Relaxed structures: Pmmn Ag3Sn(100) on Pbcm CaNb2O4(010)

1 cell of Ag3Sn(100) on 1 of CaNb2O4(010), with [001] along [100]; the film is strained by −2.3% and −3.2% in the plane and +3.5% along its normal. The learned potential PET-MAD placed the film on the substrate, for up to three pairs of terminations. DFT then relaxed up to 6 Å on each side of the interface, with the rest of the substrate held and the rest of the film rigid, and the same atoms of each slab alone.

The interface (15 Ag, 8 Ca, 16 Nb, 32 O and 5 Sn atoms), relaxed in r2SCAN+rVV10:
76
Lattice="5.0485 0 0 0 5.8308 0 0 0 50.4" pbc="T T F"
Ca 0.886 4.374 7.197
O 2.581 4.37 8.542
O 0.046 0.006 8.558
O 2.55 1.453 8.627
O 0.048 2.904 8.557
Nb 4.227 1.455 9.846
Nb 4.24 4.37 9.838
Nb 1.738 0.007 9.877
Nb 1.739 2.902 9.876
O 2.572 4.371 11.147
O 2.591 1.455 11.169
O 0.025 2.923 11.188
O 0.023 5.822 11.189
Ca 0.966 1.458 12.775
Ca 4.082 4.373 12.861
O 5.01 0.027 14.455
O 2.457 1.458 14.522
O 5.01 2.888 14.455
O 2.487 4.373 14.479
Nb 0.804 4.373 15.743
Nb 3.311 0 15.788
Nb 0.804 1.458 15.832
Nb 3.311 2.915 15.788
O 2.487 1.458 17.097
O 5.01 2.942 17.122
O 2.457 4.373 17.054
O 5.01 5.804 17.122
Ca 4.082 1.458 18.715
Ca 0.966 4.373 18.801
O 0.039 0.027 20.394
O 0.039 2.888 20.394
O 2.561 4.373 20.419
O 2.592 1.458 20.462
Nb 1.738 0 21.728
Nb 1.738 2.915 21.728
Nb 4.245 4.373 21.683
Nb 4.245 1.458 21.772
O 2.561 1.458 23.037
O 2.592 4.373 22.994
O 0.039 2.942 23.061
O 0.039 5.804 23.061
Ca 0.966 1.458 24.655
Ca 4.082 4.373 24.741
O 5.016 0.014 26.318
O 5.016 2.902 26.319
O 2.468 4.374 26.343
O 2.458 1.458 26.376
Nb 3.304 2.924 27.63
Nb 3.304 5.824 27.63
Nb 0.804 1.458 27.673
Nb 0.809 4.374 27.662
O 4.98 0.016 28.916
O 2.503 1.458 28.923
O 4.98 2.901 28.916
O 2.486 4.374 28.853
Ca 4.166 1.458 30.442
Ag 2.07 1.44 33.025
Sn 2.07 4.356 32.958
Ag 4.588 2.904 33.191
Ag 4.588 5.807 33.185
Sn 0.357 1.439 35.614
Ag 2.878 2.912 35.583
Ag 0.355 4.355 35.594
Ag 2.879 5.797 35.58
Ag 2.093 1.44 38.074
Ag 4.577 2.891 38.074
Sn 2.068 4.355 38.074
Ag 4.574 5.819 38.073
Sn 0.361 1.442 40.531
Ag 2.899 2.929 40.564
Ag 0.39 4.356 40.558
Ag 2.899 5.783 40.565
Ag 2.094 1.441 43.015
Ag 4.599 2.903 42.982
Ag 4.598 5.81 42.982
Sn 2.095 4.358 43.232

The strained slab of Pmmn Ag3Sn(100) alone (15 Ag and 5 Sn atoms), relaxed in r2SCAN+rVV10:
20
Lattice="5.0485 0 0 0 5.8308 0 0 0 24" pbc="T T F"
Sn 2.074 4.361 6.935
Ag 2.082 1.446 7.033
Ag 4.586 2.91 7.062
Ag 4.585 5.811 7.062
Sn 0.34 1.442 9.527
Ag 2.877 2.917 9.511
Ag 0.346 4.357 9.524
Ag 2.877 5.795 9.511
Ag 2.077 1.44 11.999
Ag 4.561 2.892 11.999
Sn 2.052 4.356 11.998
Ag 4.558 5.82 11.998
Sn 0.345 1.442 14.456
Ag 2.883 2.93 14.489
Ag 0.374 4.357 14.483
Ag 2.884 5.784 14.49
Ag 2.079 1.442 16.94
Ag 4.583 2.904 16.907
Ag 4.582 5.811 16.907
Sn 2.08 4.359 17.157

The interface (15 Ag, 8 Ca, 16 Nb, 32 O and 5 Sn atoms), relaxed in r2SCAN+rVV10:
76
Lattice="5.0485 0 0 0 5.8308 0 0 0 50.4" pbc="T T F"
Ca 4.236 1.464 7.096
O 0.015 0.055 8.608
O 2.597 1.456 8.602
O 0.018 2.857 8.612
O 2.575 4.369 8.6
Nb 4.239 4.371 9.825
Nb 1.731 2.927 9.86
Nb 1.731 5.815 9.859
Nb 4.232 1.456 9.983
O 2.583 4.372 11.133
O 2.532 1.456 11.186
O 0.043 2.955 11.226
O 0.044 5.791 11.226
Ca 0.966 1.458 12.803
Ca 4.082 4.373 12.889
O 5.01 0.027 14.482
O 2.457 1.458 14.55
O 5.01 2.888 14.482
O 2.487 4.373 14.507
Nb 3.311 0 15.816
Nb 3.311 2.915 15.816
Nb 0.804 4.373 15.771
Nb 0.804 1.458 15.86
O 2.487 1.458 17.124
O 5.01 2.942 17.149
O 2.457 4.373 17.082
O 5.01 5.804 17.149
Ca 4.082 1.458 18.743
Ca 0.966 4.373 18.828
O 0.039 0.027 20.422
O 0.039 2.888 20.422
O 2.561 4.373 20.447
O 2.592 1.458 20.489
Nb 4.245 4.373 21.711
Nb 1.738 0 21.755
Nb 4.245 1.458 21.8
Nb 1.738 2.915 21.755
O 2.592 4.373 23.022
O 2.561 1.458 23.064
O 0.039 2.942 23.089
O 0.039 5.804 23.089
Ca 0.966 1.458 24.683
Ca 4.082 4.373 24.768
O 4.999 0.039 26.336
O 4.999 2.879 26.336
O 2.447 1.459 26.426
O 2.513 4.374 26.381
Nb 0.816 4.375 27.581
Nb 3.306 0.018 27.699
Nb 0.796 1.459 27.733
Nb 3.306 2.9 27.699
O 2.477 1.459 28.929
O 5.024 2.985 28.928
O 2.428 4.375 28.928
O 5.023 5.765 28.927
Ca 0.786 4.377 30.537
Sn 2.687 1.469 33.059
Ag 2.696 4.385 33.148
Ag 0.172 0.017 33.262
Ag 0.171 2.922 33.264
Ag 1.875 0.028 35.675
Ag 4.401 1.47 35.677
Ag 1.876 2.912 35.674
Sn 4.401 4.386 35.704
Ag 0.175 0.007 38.163
Sn 2.684 1.471 38.162
Ag 0.178 2.935 38.161
Ag 2.659 4.386 38.162
Ag 4.361 1.472 40.646
Sn 4.391 4.388 40.619
Ag 1.853 0.045 40.653
Ag 1.852 2.899 40.653
Ag 0.153 0.019 43.07
Ag 0.154 2.926 43.07
Ag 2.657 4.387 43.104
Sn 2.656 1.474 43.32
